Relaxed surfaces of AgZn2InS4 (I-42m)

Miller indices refer to the conventional cell with roughly a = 5.5 Å, c = 11.1 Å. A slab's termination, or an adsorbate's site, needn't be the most stable one. Unless it was free, the lattice is the bulk crystal's, which may come from another functional.

A (110) slab (3 Ag, 3 In, 12 S and 6 Zn atoms), relaxed in LDA with the first 8 atoms held:
24
Lattice="6.7452 0 0 -2.3038 6.3396 0 0 0 24.0794" pbc="T T F"
Zn 3.373 0 11.074
S 5.515 0.862 11.07
Zn -1.152 3.17 11.074
S 0.99 4.032 11.078
Ag 0 0 13.009
S 2.343 0.726 13.009
In 2.221 3.17 13.009
S 4.559 3.89 13.009
S 0.928 4.076 6.809
S 5.555 0.834 7.176
Zn -0.81 3.042 7.696
Zn 1.306 6.062 7.696
Ag 1.993 3.33 8.871
In -2.28 6.323 9.122
S 2.32 0.835 9.193
S 4.449 3.874 9.193
S 5.488 0.881 14.948
S 0.948 4.062 14.905
Zn 3.344 0.033 14.992
Zn 5.553 3.186 14.992
Ag 2.503 2.972 16.34
In -1.976 6.11 16.365
S 2.428 0.671 16.971
S 4.64 3.828 16.971

A (102) slab (6 Ag, 6 In, 24 S and 12 Zn atoms), relaxed in LDA:
48
Lattice="5.4734 0 0 0 15.5534 0 0 0 24.2947" pbc="T T F"
S 1.152 5.694 6.832
S 1.545 2.103 7.141
S 1.305 13.412 7.146
S 1.429 9.754 7.343
Ag 0.466 0.053 7.692
Zn 0.295 3.801 7.736
In 0.342 7.666 7.846
Zn 0.277 11.618 7.932
Ag 2.453 5.852 8.919
Zn 2.638 1.941 9.092
S 3.99 3.884 9.14
In 2.648 13.727 9.137
S 4.086 0.137 9.294
Zn 2.71 9.72 9.259
S 3.971 11.611 9.26
S 3.985 7.793 9.417
S 1.324 1.913 11.054
S 1.287 9.628 11.096
Zn 5.429 0.036 11.18
In 5.374 3.892 11.167
S 1.291 5.94 11.15
Ag 5.464 11.727 11.222
S 1.353 13.749 11.245
Zn 5.378 7.782 11.299
Zn 2.641 5.918 12.996
Ag 2.727 1.972 13.072
S 4.028 7.76 13.145
In 2.637 9.807 13.128
Zn 2.693 13.663 13.115
S 4.09 15.504 13.05
S 4.024 4.072 13.199
S 4.061 11.787 13.24
S 1.249 5.906 14.878
S 1.235 2.088 15.035
Zn 5.447 3.979 15.035
S 1.35 13.562 15
S 1.254 9.815 15.155
Zn 5.375 11.759 15.202
In 5.384 15.525 15.158
Ag 5.189 7.847 15.376
Zn 3.014 2.081 16.363
In 3.079 6.034 16.449
Zn 3.031 9.898 16.559
Ag 3.202 13.646 16.603
S 4.166 3.946 16.952
S 4.041 0.287 17.148
S 4.282 11.597 17.154
S 3.889 8.005 17.462

A (101) slab (6 Ag, 6 In, 24 S and 12 Zn atoms), relaxed in LDA with the first 22 atoms held:
48
Lattice="6.7452 0 0 -2.3038 10.0054 0 0 0 29.1138" pbc="T T F"
S 1.23 3.942 11.543
S 3.451 8.945 11.543
Ag 4.525 0.986 12.105
Ag 0 5.988 12.105
S 2.182 0.526 12.666
S 4.402 5.529 12.666
Zn 1.152 2.483 13.331
Zn 3.373 7.486 13.331
S 5.755 1.94 14
S 1.23 6.942 14
In 4.525 3.98 14.557
In 0 8.983 14.557
S 2.186 3.524 15.114
S 4.407 8.527 15.114
Zn 5.676 0.474 15.783
Zn 1.152 5.477 15.783
S -0.99 4.928 16.448
S 1.23 9.931 16.448
Ag 2.304 1.972 17.009
Ag 4.525 6.974 17.009
S -0.039 1.512 17.571
S 2.182 6.514 17.571
S 1.96 9.386 7.641
S 0.151 4.788 7.755
Ag 6.403 0.078 8.019
Zn 3.633 1.098 8.901
Zn -1.122 6.119 8.94
S 3.405 5.819 8.982
S 1.373 1.046 9.172
In 0.132 3.193 9.484
In 2.292 7.881 9.602
S 4.557 2.61 10.229
S -0.079 7.629 10.261
Zn 3.337 4.52 10.864
Zn -1.18 9.517 10.92
Zn 5.769 3.478 18.248
Zn 1.141 8.45 18.199
S 3.558 3.059 18.822
S -1.022 8.047 18.906
In 2.216 5.007 19.538
In 0.087 0.141 19.61
S 2.101 9.676 19.942
S -0.053 4.383 20.138
Zn -1.349 6.206 20.136
Zn 2.979 1.439 20.236
Ag 2.654 7.776 21.078
S 1.19 1.192 21.424
S 3.616 5.741 21.437

A (001) slab (3 Ag, 3 In, 12 S and 6 Zn atoms), relaxed in LDA:
24
Lattice="5.4734 0 0 0 5.4734 0 0 0 30.9732" pbc="T T F"
Zn 0 2.737 8.33
S 1.435 1.18 8.394
S 4.038 4.294 8.394
Ag 2.737 2.737 9.826
In 0 0 10.007
S 4.084 1.401 11.455
S 1.389 4.072 11.455
Zn 2.737 0 12.713
Zn 0 2.737 12.728
S 1.371 1.366 13.984
S 4.102 4.107 13.984
Ag 0 0 15.487
In 2.737 2.737 15.487
S 4.102 1.366 16.989
S 1.371 4.107 16.989
Zn 0 2.737 18.245
Zn 2.737 0 18.26
S 1.389 1.401 19.519
S 4.084 4.072 19.519
In 0 0 20.966
Ag 2.737 2.737 21.147
S 4.038 1.18 22.579
Zn 0 2.737 22.643
S 1.435 4.294 22.579
